Relaxed structures: amorphous Zn47Sn33Zr20 oxide

A learned potential made each cell by melting and quenching, and DFT then relaxed it at 0 K.

A cell of the glass, with its volume free (O61Sn13Zn19Zr8), relaxed in r2SCAN+rVV10:
101
Lattice="10.7527 0 0 0 10.7527 0 0 0 10.7527" pbc="T T T"
O 6.816 3.946 0.097
Zn 7.427 6.863 0.074
Zr 4.489 8.277 0.1
Zn 10.402 10.032 0.122
Sn 7.51 9.854 0.23
O 9.016 5.318 0.267
O 7.076 1.024 0.369
O 2.223 2.152 0.467
Zn 2.249 5.987 0.604
O 5.715 6.592 0.945
O 3.581 9.912 1.072
O 10.406 2.394 1.188
Sn 10.121 6.911 1.221
O 1.139 10.571 1.237
Zn 8.701 1.558 1.295
O 3.668 4.884 1.333
O 6.14 9.112 1.477
O 4.867 2.269 1.572
O 8.993 10.33 1.567
O 3.258 7.533 1.767
Zn 3.091 3.131 1.865
Zr 7.807 4.693 1.998
O 8.312 6.908 2.157
O 0.744 5.775 2.253
O 0.297 8.384 2.43
Zn 0.841 1.369 2.536
O 7.815 2.744 2.535
Sn 2.227 9.27 2.507
Sn 4.633 6.117 2.688
O 6.005 4.615 3.033
O 1.655 3.106 3.26
Zn 9.7 9.572 3.294
Zr 5.808 2.438 3.382
Sn 6.222 9.452 3.429
O 6.77 0.62 3.455
O 9.04 4.813 3.54
O 2.181 0.223 3.607
Zn 10.686 3.934 3.734
O 5.499 7.552 3.846
O 10.178 0.602 3.962
Zn 8.495 7.06 4.042
O 3.269 5.602 4.112
Sn 1.218 6.64 4.059
Zn 8.436 1.618 4.182
O 2.413 8.227 4.308
O 8.012 9.065 4.321
O 4.603 10.027 4.42
O 4.067 2.405 4.472
O 10.315 7.477 4.825
Sn 2.633 3.846 4.981
O 6.948 2.655 5.179
O 0.951 5.001 5.189
Zr 3.207 0.424 5.342
O 9.772 2.845 5.269
Zn 4.179 8.079 5.294
Zn 8.23 4.159 5.487
O 7.932 6.101 5.562
Sn 0.062 1.209 5.835
O 1.883 2.175 5.974
Zn 8.006 9.798 6.162
O 1.353 10.457 6.307
Zn 9.63 6.93 6.52
O 9.274 0.427 6.812
O 4.992 7.084 6.816
O 3.63 9.549 6.76
Zn 6.339 2.018 6.857
O 3.357 4.358 6.885
O 6.533 10.693 7.01
O 4.326 1.393 7.061
Sn 6.813 6.459 7.177
O 7.981 8.128 7.249
O 7.207 4.429 7.302
O 2.033 6.992 7.613
Zr 1.751 9.095 7.814
Zn 3.708 6.103 7.887
O 10.65 8.082 7.916
Sn 3.24 2.769 8.051
O 9.605 5.55 8.08
Zr 4.998 10.252 8.145
Zn 8.653 1.245 8.467
O 6.99 2.305 8.705
Zn 9.055 8.75 8.702
O 1.672 1.837 8.784
Sn 0.563 6.242 8.773
Zr 8.078 4.266 9.115
O 9.624 2.847 9.206
O 6.83 6.092 9.167
O 3.366 9.268 9.273
O 4.466 3.555 9.42
O 0.98 10.127 9.377
O 4.429 0.862 9.632
O 6.05 9.156 9.647
O 8.879 10.455 9.571
O 1.413 4.651 9.724
O 3.787 6.616 9.809
Sn 0.589 2.9 10.235
Zr 2.521 0.262 10.436
Sn 5.699 2.255 10.443
Zn 4.982 5.158 10.451
O 0.793 7.155 10.555
O 8.863 8.153 10.637

A cell of the glass, with its volume free (O60Sn13Zn18Zr8), relaxed in r2SCAN+rVV10:
99
Lattice="10.8456 0 0 0 10.8456 0 0 0 10.8456" pbc="T T T"
O 3.255 6.931 0.058
Zr 7.809 9.114 0.139
O 2.47 1.36 0.396
Zr 3.951 4.952 0.401
Zr 4.564 1.258 0.645
O 0.842 6.438 0.629
Sn 9.752 6.519 0.554
O 9.729 8.521 0.813
Zr 8.281 1.997 0.985
O 5.685 5.809 1.002
O 1.676 9.548 1.012
O 8.555 10.752 0.974
Sn 10.577 10.407 1.123
O 10.36 1.653 1.346
Sn 1.222 2.791 1.364
Zn 4.946 8.567 1.444
O 7.772 3.777 1.651
O 2.771 4.166 1.728
Zr 2.032 7.681 1.722
O 4.697 10.446 1.895
O 6.979 8.691 2.03
O 8.845 6.26 2.354
Zr 6.898 5.314 2.486
O 3.874 7.401 2.494
O 4.423 1.964 2.604
O 0.172 3.989 2.67
O 7.446 1.348 2.864
Zn 6.5 10.436 2.893
O 1.767 1.831 3.128
O 10.365 10.268 3.15
O 0.795 7.244 3.292
Zn 3.662 3.645 3.419
O 5.49 4.318 3.547
Zn 10.407 5.713 3.523
Zn 8.056 8.087 3.546
Zr 3.5 0.381 3.763
Zn 9.059 0.665 3.949
Zn 6.222 2.483 3.904
O 2.289 9.504 3.856
O 6.639 6.735 4.118
Zn 4.907 7.775 4.085
Sn 0.763 3.101 4.41
Sn 0.346 8.905 4.352
O 5.055 9.75 4.442
O 7.788 10.107 4.509
O 9.479 7.892 4.831
O 7.6 3.633 4.902
O 2.492 4.022 4.886
O 10.065 1.95 5.097
O 5.213 1.307 5.223
O 10.556 4.708 5.197
O 2.552 1.003 5.403
Zn 6.475 5.121 5.388
O 3.85 7.267 5.624
Zn 2.867 8.915 5.838
Sn 6.409 10.611 5.866
Zn 3.081 5.478 5.971
O 0.932 9.073 6.217
Sn 8.668 2.849 6.325
Zn 8.368 7.869 6.401
O 4.957 5.089 6.604
O 8.117 0.938 6.835
Zn 0.018 5.595 6.82
Zn 5.486 7.113 6.771
O 7.409 6.22 6.889
O 6.635 8.867 6.899
Sn 3.632 1.009 7.03
O 3.905 9.846 7.17
O 1.773 6.188 7.373
O 3.717 2.864 7.71
O 9.577 4.079 7.674
O 9.78 7.034 7.745
O 5.63 0.598 7.804
O 6.935 3.043 7.799
Zn 0.318 8.345 7.844
Sn 5.212 4.022 8.284
O 2.129 0.958 8.402
O 4.678 7.547 8.506
Sn 8.371 5.674 8.588
Zr 5.336 9.527 8.732
Sn 7.345 1.274 8.775
Sn 2.808 6.907 8.933
O 1.801 8.633 9.017
O 3.629 5.083 9.185
O 7.357 10.124 9.234
Zn 2.556 2.694 9.325
O 6.528 5.153 9.295
Zn 10.275 3.315 9.481
O 8.847 2.092 9.798
Sn 2.011 10.499 9.924
O 4.073 10.565 10.002
O 0.046 10.663 10.019
O 9.466 4.995 10.143
Zn 6.015 6.768 10.12
O 8.131 7.189 10.121
O 1.12 3.498 10.289
O 4.49 3.143 10.402
O 5.796 8.605 10.571
O 6.493 1.399 10.747

A cell of the glass, with its volume free (O61Sn13Zn19Zr8), relaxed in r2SCAN+rVV10:
101
Lattice="10.8168 0 0 0 10.8168 0 0 0 10.8168" pbc="T T T"
O 7.265 5.946 0.042
O 8.584 10.624 0.126
O 1.664 0.825 0.252
Zr 2.911 8.239 0.272
O 4.353 9.989 0.272
O 0.959 8.985 0.414
O 8.356 3.444 0.642
O 6.366 1.214 0.702
Zn 2.066 2.697 0.719
Zr 10.659 10.661 0.775
Zn 10.106 4.344 0.88
Zr 4.106 5.306 0.86
O 3.819 2.117 1.294
O 2.417 6.513 1.492
O 6.854 8.858 1.462
Zn 6.864 6.942 1.677
Sn 3.379 0.302 1.826
O 9.821 1.316 1.901
O 0.86 3.543 1.931
Zr 7.712 2.066 2.041
Zn 9.869 7.535 2
O 5.491 5.818 2.347
O 2.928 9.147 2.266
O 10.379 5.62 2.456
O 10.317 9.437 2.489
O 3.389 4.487 2.848
O 1.738 0.849 3.012
Sn 1.57 5.447 3.04
O 8.282 6.813 3.061
Zn 6.447 9.812 3.056
Sn 0.096 2.243 3.317
O 6.195 2.935 3.252
Zn 1.256 9.152 3.328
O 4.707 0.058 3.385
O 7.57 0.504 3.431
O 8.961 3.161 3.358
Sn 5.202 4.55 3.833
O 1.042 7.308 3.919
Zn 9.314 10.504 3.887
Zn 4.045 9.033 4.064
Zr 9.038 4.965 4.209
O 5.797 8.331 4.177
Zn 5.796 1.345 4.367
O 0.29 3.876 4.553
O 10.626 0.88 4.774
Sn 7.515 7.523 4.82
O 7.02 5.506 4.856
Zn 2.285 0.741 4.97
O 8.823 9.013 4.955
O 2.472 9.612 5.012
O 2.156 5.426 5.151
O 9.634 6.388 5.498
O 2.982 2.38 5.581
O 4.861 4.372 5.749
Zr 0.738 6.948 5.885
Sn 1.63 3.705 6.114
O 5.892 1.478 6.235
O 8.584 3.824 6.24
Zn 3.778 5.764 6.6
Zn 10.802 0.893 6.726
O 2.776 7.363 6.724
Zn 6.673 4.938 6.8
O 7.18 7.961 6.76
Zn 8.807 9.272 6.823
Zn 7.533 2.26 6.856
O 8.918 0.438 7.105
O 0.513 8.58 7.115
Sn 2.492 9.3 7.08
O 1.808 0.362 7.202
Zn 4.438 2.893 7.219
O 4.551 9.545 7.243
O 0.328 2.738 7.329
O 0.467 5.389 7.362
O 2.858 4.28 7.696
Zn 5.293 0.454 7.764
O 5.326 6.095 7.802
Sn 9.733 4.082 7.909
Sn 5.558 7.994 7.885
O 6.246 3.46 8.093
O 8.263 5.429 8.508
O 9.191 8.474 8.51
O 4.028 1.547 8.8
O 8.601 2.583 8.862
O 6.769 0.141 8.976
Sn 8.753 0.578 9.094
Sn 1.645 5.072 9.128
O 2.398 9.328 9.143
Zn 2.326 0.567 9.188
Zr 0.289 8.497 9.326
O 10.638 10.651 9.421
O 1.639 6.966 9.594
Sn 8.21 7.16 9.627
O 6.553 8.377 9.563
O 10.69 4.357 9.772
Zr 7.155 4.081 9.894
Zn 4.831 2.105 10.468
O 2.7 4.235 10.555
O 4.339 6.942 10.591
O 5.433 3.94 10.806
O 9.772 7.493 10.801
Sn 6.415 10.111 10.81

A cell of the glass, with its volume free (O60Sn13Zn18Zr8), relaxed in r2SCAN+rVV10:
99
Lattice="10.6573 0 0 0 10.6573 0 0 0 10.6573" pbc="T T T"
Zn 0.891 7.169 0.005
O 7.912 3.358 0.133
Zn 1.934 3.852 0.113
O 4.778 7.941 0.116
Sn 6.041 9.554 0.112
O 0.236 2.777 0.385
Sn 4.925 5.948 0.447
Zr 8.436 7.236 0.411
O 4.237 10.516 0.539
O 6.695 0.79 0.819
O 2.827 2.299 0.901
Sn 3.088 8.879 0.883
O 6.885 6.093 1.157
O 9.893 0.366 1.337
O 2.299 7.146 1.485
O 10.091 7.633 1.506
Zr 1.223 1.275 1.661
Zr 4.686 1.771 1.662
O 9.217 5.176 1.759
O 5.632 3.466 1.928
O 6.753 8.88 1.937
O 1.728 9.875 2.015
Zn 8.169 0.582 2.115
Sn 7.52 4.096 2.063
Zn 10.477 9.327 2.248
O 4.634 6.06 2.432
Zn 6.403 6.849 2.94
O 3.985 8.882 2.913
O 3.183 1.056 2.976
O 8.113 2.375 3.129
O 0.78 2.594 3.145
Zn 10.206 6.123 3.215
O 5.789 0.847 3.34
Sn 3.083 6.912 3.382
O 1.519 5.656 3.654
Sn 5.765 9.544 3.681
O 7.014 5.143 3.816
O 0.27 10.43 3.891
O 8.012 10.296 4.026
Zn 9.756 2.626 4.073
Zr 2.386 10.227 4.151
O 3.634 3.697 4.301
Zr 1.641 3.817 4.455
O 10.106 4.477 4.534
O 2.116 8.225 4.545
O 9.739 7.798 4.565
O 6.348 7.897 4.557
Sn 7.222 1.376 4.859
Sn 5.343 4.678 4.87
Zn 4.16 1.853 5
O 4.13 6.294 5.015
O 5.963 2.808 5.183
O 4.281 10.305 5.227
O 2.101 1.354 5.313
Sn 9.697 9.912 5.354
Zn 7.936 7.581 5.489
O 9.172 1.416 5.632
Zn 0.779 7.566 5.686
Zn 9.647 4.992 6.245
O 6.631 0.301 6.46
O 1.239 3.677 6.485
O 0.677 9.396 6.588
O 5.719 5.097 6.842
O 8.237 6.268 6.831
O 8.636 8.998 6.827
Zn 4.501 6.84 6.877
O 4.048 2.384 7.052
O 0.341 6.336 7.088
Sn 2.081 1.869 7.23
Sn 4.875 10.298 7.21
Zn 9.409 2.048 7.491
O 5.154 8.418 7.557
O 3.299 5.484 7.691
O 9.262 3.903 7.849
O 0.386 1.063 7.951
Zn 9.455 7.401 7.992
O 3.047 0.114 8.069
Sn 1.451 4.985 8.076
O 6.567 3.088 8.174
Zr 7.44 4.945 8.19
Zn 7.73 9.976 8.185
Zr 4.497 3.904 8.5
Zr 1.069 9.693 8.654
O 2.319 3.182 8.823
O 5.981 0.011 8.993
O 8.55 1.004 9.008
O 5.857 5.35 9.412
O 10.308 8.434 9.358
O 8.704 6.008 9.566
Zn 3.249 1.12 9.847
Sn 6.866 1.909 9.75
O 2.242 8.451 9.758
O 0.733 5.343 9.924
O 7.639 8.705 9.927
Zn 10.15 1.22 10.102
O 4.881 2.338 10.063
O 1.362 0.348 10.266
O 3.55 4.818 10.337
Zn 9.717 4.303 10.615

A cell of the glass, with its volume free (O61Sn13Zn19Zr8), relaxed in r2SCAN+rVV10:
101
Lattice="10.7763 0 0 0 10.7763 0 0 0 10.7763" pbc="T T T"
O 9.485 5.773 0.044
O 7.807 9.395 0.025
O 7.336 1.492 0.065
O 3.867 6.924 0.189
O 0.123 0.326 0.33
Sn 3.752 0.716 0.73
Zn 9.297 1.489 0.749
Sn 0.113 4.423 0.666
O 2.769 9.711 0.672
O 6.83 4.427 0.869
O 2.15 4.506 0.881
O 7.327 7.027 1.023
Sn 0.569 9.296 1.032
Zr 5.522 6.05 1.058
O 5.518 10.504 1.106
O 4.949 2.381 1.342
O 9.569 8.371 1.521
O 1.358 7.571 1.638
Zn 8.27 5.399 1.717
Zn 3.269 7.922 1.842
O 10.474 2.822 2.019
Zn 3.275 3.489 2.11
O 8.374 0.066 2.238
O 2.687 1.55 2.237
Zr 7.478 8.89 2.151
O 5.382 7.971 2.319
Zr 6.461 1.129 2.454
O 4.443 5.123 2.527
O 10.158 5.255 2.466
Zn 0.772 1.307 2.609
Zn 10.495 7.123 2.77
O 7.872 2.44 2.902
O 0.794 10.146 2.882
O 7.712 4.939 3.704
O 8.239 7.798 3.656
O 6.487 10.074 3.662
Zr 9.461 3.694 3.75
O 3.176 7.722 3.865
Zn 8.789 0.771 4.017
O 5.361 1.906 3.989
O 3.67 10.258 3.957
O 2.851 3.364 4.203
Sn 5.051 8.766 4.257
O 10.455 1.901 4.357
Zn 6.495 3.489 4.419
Zr 3.948 5.551 4.431
Sn 1.829 9.242 4.379
O 0.194 7.98 4.475
Sn 3.518 1.442 4.615
O 5.429 6.835 4.845
Zn 7.358 6.429 4.906
O 10.566 4.711 5.1
Zn 9.169 8.674 5.148
O 1.738 0.4 5.223
O 8.073 2.717 5.375
Zn 1.525 3.959 5.486
O 5.034 4.307 5.626
Zn 0.48 6.43 5.639
O 9.323 10.56 5.617
O 2.396 5.816 5.746
Sn 0.109 1.071 6.149
O 7.787 7.857 6.295
O 2.213 8.731 6.341
O 5.017 9.122 6.311
O 3.929 1.297 6.588
O 7.309 5.173 6.735
O 1.183 2.67 6.875
Zn 3.355 7.202 6.898
O 10.463 7.34 7.142
Zn 3.599 10.232 7.143
Sn 8.203 3.377 7.199
Zn 8.814 6.347 7.523
Zr 5.384 4.784 7.562
O 9.517 1.849 7.657
O 5.077 6.733 7.724
Sn 6.404 8.374 7.667
Zn 8.941 10.644 7.675
O 9.655 4.537 7.818
O 0.116 10.465 7.758
Zn 3.136 2.335 7.968
O 3.446 4.287 8.084
Zr 0.944 8.506 8.115
O 7.212 10.298 8.118
O 6.593 3.265 8.475
Sn 0.208 3.241 8.63
O 2.437 7.157 8.716
O 2.5 9.933 8.744
O 7.741 7.275 8.87
O 5.265 9.092 9.225
O 1.83 2.156 9.385
Zn 1.13 0.392 9.453
O 0.957 4.895 9.483
O 4.764 1.271 9.743
Zr 2.874 5.387 9.801
O 10.698 8.504 9.882
Zn 3.525 8.601 9.851
Sn 6.42 10.58 9.981
O 4.879 4.721 10.142
O 9.937 2.986 10.308
Sn 6.023 3.019 10.463
Sn 8.874 7.645 10.461

A cell of the glass, with its volume free (O61Sn13Zn19Zr8), relaxed in r2SCAN+rVV10:
101
Lattice="10.8063 0 0 0 10.8063 0 0 0 10.8063" pbc="T T T"
Zn 8.911 3.584 0.116
O 7.04 8.34 0.141
Zn 8.669 0.719 0.234
Sn 0.343 9.28 0.157
Zn 3.752 8.32 0.342
O 6.862 0.209 0.632
O 10.522 7.401 0.639
Zn 5.982 4.45 0.748
Sn 8.536 7.097 0.686
O 4.585 10.167 0.921
O 2.061 9.081 1.058
O 7.759 5.285 1.2
O 9.64 10.112 1.188
O 3.349 1.657 1.327
O 0.707 2.739 1.418
O 8.742 2.277 1.493
O 5.799 2.556 1.699
O 4.316 4.738 1.683
O 4.957 7.645 1.712
Zr 6.265 9.346 1.773
O 1.586 5.598 1.866
Zn 2.939 10.573 1.915
O 8.092 8.019 2.519
Zn 10.276 1.885 2.603
Zn 7.297 1.848 2.749
Sn 4.101 2.925 2.792
Zn 0.948 4.048 2.983
Sn 4.427 6.211 3.023
Zn 7.608 5.021 3.116
Zn 1.213 7 3.152
Sn 9.229 9.617 3.15
O 7.475 10.732 3.161
O 0.236 8.64 3.321
O 2.347 2.743 3.811
O 2.737 10.361 3.789
O 10.397 0.34 3.877
O 6.209 6.175 3.88
O 3.078 7.316 3.933
O 7.429 3.32 4.047
O 5.912 8.873 4.038
O 4.999 1.697 4.221
O 10.27 3.16 4.211
O 4.348 4.434 4.292
O 1.067 5.565 4.587
O 8.63 5.886 4.64
Zn 3.971 8.774 4.7
Sn 1.065 9.862 4.719
Sn 7.344 7.523 4.816
Zn 6.061 10.762 4.757
Zn 3.245 1.099 5.149
Zn 2.588 4.225 5.075
O 8.785 8.974 5.058
Zn 5.753 3.278 5.265
Zn 10.468 1.557 5.512
Zr 8.861 4.021 5.477
O 4.252 10.158 5.888
O 1.357 0.656 5.999
O 0.671 8.58 6.168
O 6.521 0.389 6.53
O 8.908 2.14 6.535
Zr 1.1 6.232 6.523
O 6.939 4.061 6.574
O 1.972 4.335 6.837
O 7.373 7.717 6.84
O 3.883 1.88 6.883
O 9.951 6.833 7.036
O 10.122 4.395 7.124
O 2.838 7.081 7.073
Zr 9.426 8.731 7.058
O 9.956 10.767 7.207
Zr 4.602 0.004 7.759
Zr 7.922 0.76 7.861
O 4.449 4.554 7.853
Sn 0.94 0.133 8.149
Zr 3.017 3.184 8.101
Zn 10.045 2.769 8.2
O 2.683 10.049 8.23
Sn 6.361 4.424 8.443
Zn 4.064 6.424 8.411
O 1.07 2.144 8.483
Zn 2.097 8.198 8.505
O 8.119 9.614 8.485
Sn 9.72 5.643 8.696
O 0.879 6.167 8.748
O 5.062 8.998 8.684
O 6.108 0.917 8.945
Sn 6.803 8.099 8.858
O 0.258 9.024 8.932
O 8.225 4.339 9.144
O 5.913 6.298 9.096
O 8.935 1.737 9.435
O 8.614 7.123 9.437
O 3.536 1.527 9.542
O 5.822 3.327 10.03
O 2.911 7.004 10.032
O 2.382 3.939 10.086
O 0.832 0.377 10.313
O 10.352 4.809 10.484
Sn 1.425 5.647 10.676
Zr 5.298 1.351 10.797
Sn 1.855 2.08 10.751
